Relaxed structures: Pd3Se8

One point defect at a time was put into Pd3Se8: H interstitial; O interstitial. The perfect cell has 44 atoms. Its lattice was held, and the atoms relaxed.

Pd3Se8 (R-3), relaxed in PBEsol:
{"group": "R-3", "cell": {"a": 8.676, "c": 9.756}, "sites": [["Pd", "9d", 0, 0.5, 0.5], ["Se", "6c", 0, 0, 0.1241], ["Se", "18f", 0.0147, 0.2448, 0.3991]]}

A neutral H interstitial in Pd3Se8 (R-3), 44-atom cell, relaxed in r2SCAN:
45
Lattice="0 0 10.4018 0 -10.2533 -3.4673 8.8796 -5.1266 3.4673" pbc="T T T"
Se 0.031 -10.242 -2.293
Pd 2.235 -8.972 -1.715
Se 0.985 -7.137 -0.409
Se 7.61 -12.095 0.402
Se 3.19 -4.41 0.405
Se 2.289 -10.404 0.462
Se 4.452 -7.715 1.223
Pd 2.198 -6.339 1.723
Pd 4.534 -10.279 1.799
Pd 6.682 -6.397 1.759
Pd 0.024 -2.538 1.757
H 0.193 -8.69 2.165
Se 6.758 -10.074 3.045
Se 1.292 -8.242 3.125
Se 5.413 -4.599 3.056
Se 2.212 -2.354 3.11
Se 7.92 -13.325 3.854
Se 6.726 -7.879 3.883
Se 3.467 -5.641 3.872
Se 3.515 -9.718 4.081
Pd 6.682 -11.528 5.185
Pd 6.676 -3.855 5.19
Pd 2.222 -3.824 5.221
Se 0.04 -10.245 5.751
Se 8.874 -10.206 5.773
Se 4.48 -2.59 5.765
Se 5.346 -9.706 6.403
Se 2.192 -7.518 6.526
Se 5.728 -5.849 6.524
Se 1.011 -1.982 6.57
Se 6.656 -12.975 7.339
Se 2.243 -5.311 7.328
Se 3.497 -10.807 7.381
Se 7.6 -6.989 7.353
Se 8.828 -10.198 8.127
Se 4.476 -2.63 8.123
Pd 8.827 -12.784 8.675
Pd 6.633 -8.966 8.667
Pd 4.454 -5.154 8.657
Pd 2.299 -1.339 8.713
Se 4.453 -7.719 9.254
Se 5.702 -10.965 9.994
Se 6.629 -4.943 10.022
Se 1.289 -3.282 10.007
Se 7.953 -8.17 10.839

A neutral H interstitial in Pd3Se8 (R-3), 44-atom cell, relaxed in PBEsol:
45
Lattice="0 0 9.7563 0 -10.0179 -3.2521 8.6757 -5.0089 3.2521" pbc="T T T"
Se 0.024 -10.029 -2.035
Pd 2.191 -8.779 -1.602
Se 0.931 -6.856 -0.637
Se 7.57 -11.753 0.584
Se 3.2 -4.217 0.646
Se 2.106 -10.115 0.653
Se 4.352 -7.505 1.243
Pd 4.376 -10.009 1.647
Pd 2.171 -6.232 1.627
Pd 0.015 -2.494 1.633
Pd 6.534 -6.252 1.659
H 0.03 -8.502 1.87
Se 4.324 -12.507 2.045
Se 0.004 -4.995 2.051
Se 6.659 -9.889 2.595
Se 5.286 -4.343 2.638
Se 2.301 -2.362 2.599
Se 1.264 -8.197 2.803
Se 7.607 -13.129 3.703
Se 6.419 -7.592 3.896
Se 3.433 -5.642 3.907
Se 3.447 -9.326 4.04
Se 0.015 -4.971 4.477
Pd 6.488 -3.765 4.809
Pd 2.221 -11.293 4.92
Pd 6.509 -11.255 4.876
Pd 0.035 -7.498 4.919
Pd 2.179 -3.741 4.898
Se 0.052 -10.024 5.306
Se 5.301 -9.34 5.861
Se 2.317 -7.405 5.935
Se 5.474 -5.801 5.85
Se 0.983 -1.81 5.891
Se 6.437 -12.629 7.145
Se 3.411 -10.717 7.2
Se 7.574 -6.721 7.172
Se 2.08 -5.153 7.181
Se 4.364 -2.539 7.726
Pd 4.358 -5.027 8.148
Pd 6.54 -8.749 8.168
Se 4.369 -7.525 8.576
Se 5.49 -10.788 9.107
Se 1.134 -3.292 9.114
Se 6.611 -4.938 9.174
Se 7.789 -8.164 10.469

A neutral O interstitial in Pd3Se8 (R-3), 44-atom cell, relaxed in r2SCAN:
45
Lattice="0 0 10.4018 0 -10.2533 -3.4673 8.8796 -5.1266 3.4673" pbc="T T T"
Se 0.95 -7.127 -0.443
Se 2.26 -10.371 0.328
Se 7.596 -12.104 0.372
Se 3.174 -4.385 0.387
Se 8.872 -15.37 1.135
Se 4.433 -7.682 1.15
Pd 4.431 -10.246 1.685
Pd 2.237 -6.393 1.689
Se 0.01 -5.11 2.273
Se 1.295 -8.345 3.035
Se 5.428 -4.59 2.997
Se 6.618 -10.079 3.055
Se 2.162 -2.345 3.051
Se 7.903 -13.336 3.84
Se 3.163 -9.526 3.839
Se 6.659 -7.864 3.848
Se 3.517 -5.698 3.788
Se 4.428 -12.8 4.622
Se 0.017 -5.084 4.63
Pd 2.246 -3.848 5.133
Pd 2.243 -11.51 5.245
Pd 6.66 -11.513 5.192
Pd 0.006 -7.675 5.17
Pd 8.848 -7.673 5.18
Pd 6.656 -3.85 5.153
Se 0.013 -10.259 5.713
Se 4.419 -2.554 5.732
O 0.526 -0.843 5.904
Se 5.429 -9.677 6.514
Se 2.2 -7.512 6.489
Se 5.664 -5.826 6.477
Se 1.016 -2.2 6.705
Se 6.684 -12.987 7.315
Se 7.556 -6.948 7.276
Se 2.244 -5.309 7.3
Se 3.527 -10.744 7.369
Pd 6.647 -8.963 8.633
Pd 2.237 -8.946 8.63
Pd 4.423 -5.105 8.645
Se 4.434 -7.658 9.199
Se 5.705 -10.986 9.949
Se 6.61 -4.93 9.953
Se 1.267 -3.262 10.006
Se 7.756 -8.352 10.863
Pd 6.652 -6.406 12.098

A neutral O interstitial in Pd3Se8 (R-3), 44-atom cell, relaxed in PBEsol:
45
Lattice="0 0 9.7563 0 -10.0179 -3.2521 8.6757 -5.0089 3.2521" pbc="T T T"
Se 0.955 -6.795 -0.655
Se 2.137 -9.966 0.445
Se 7.538 -11.743 0.597
Se 3.19 -4.17 0.642
Se 8.656 -14.977 1.168
Se 4.343 -7.502 1.179
Pd 6.498 -13.768 1.595
Pd 4.336 -9.997 1.582
Pd 2.158 -6.228 1.567
Se 4.348 -12.506 2.016
Se 1.119 -8.232 2.562
Se 5.241 -4.372 2.573
Se 2.231 -2.306 2.632
Se 6.576 -9.965 2.674
Se 3.415 -5.703 3.724
Se 6.387 -7.625 3.844
Se 7.755 -13.187 3.908
Se 3.193 -9.253 3.866
Se 4.358 -12.531 4.445
Se 0.023 -4.993 4.443
Pd 2.233 -3.791 4.786
Pd 6.503 -11.268 4.898
Pd 8.638 -7.47 4.874
Pd 2.202 -11.271 4.96
Se 8.659 -9.989 5.278
O 0.497 -0.906 5.379
Se 2.272 -7.415 5.828
Se 5.445 -5.799 5.818
Se 5.273 -9.336 5.862
Se 1.076 -2.23 6.251
Se 7.395 -6.641 7.005
Se 6.395 -12.61 7.122
Se 3.441 -10.627 7.13
Se 2.045 -5.154 7.131
Pd 8.672 -12.508 8.09
Pd 2.197 -8.699 8.059
Pd 6.517 -8.72 8.079
Pd 4.312 -4.98 8.124
Se 8.664 -15.002 8.519
Se 4.358 -7.46 8.511
Se 5.504 -10.777 9.092
Se 6.564 -4.869 9.097
Se 1.124 -3.279 9.233
Se 7.605 -8.28 10.398
Pd 6.509 -6.258 11.337
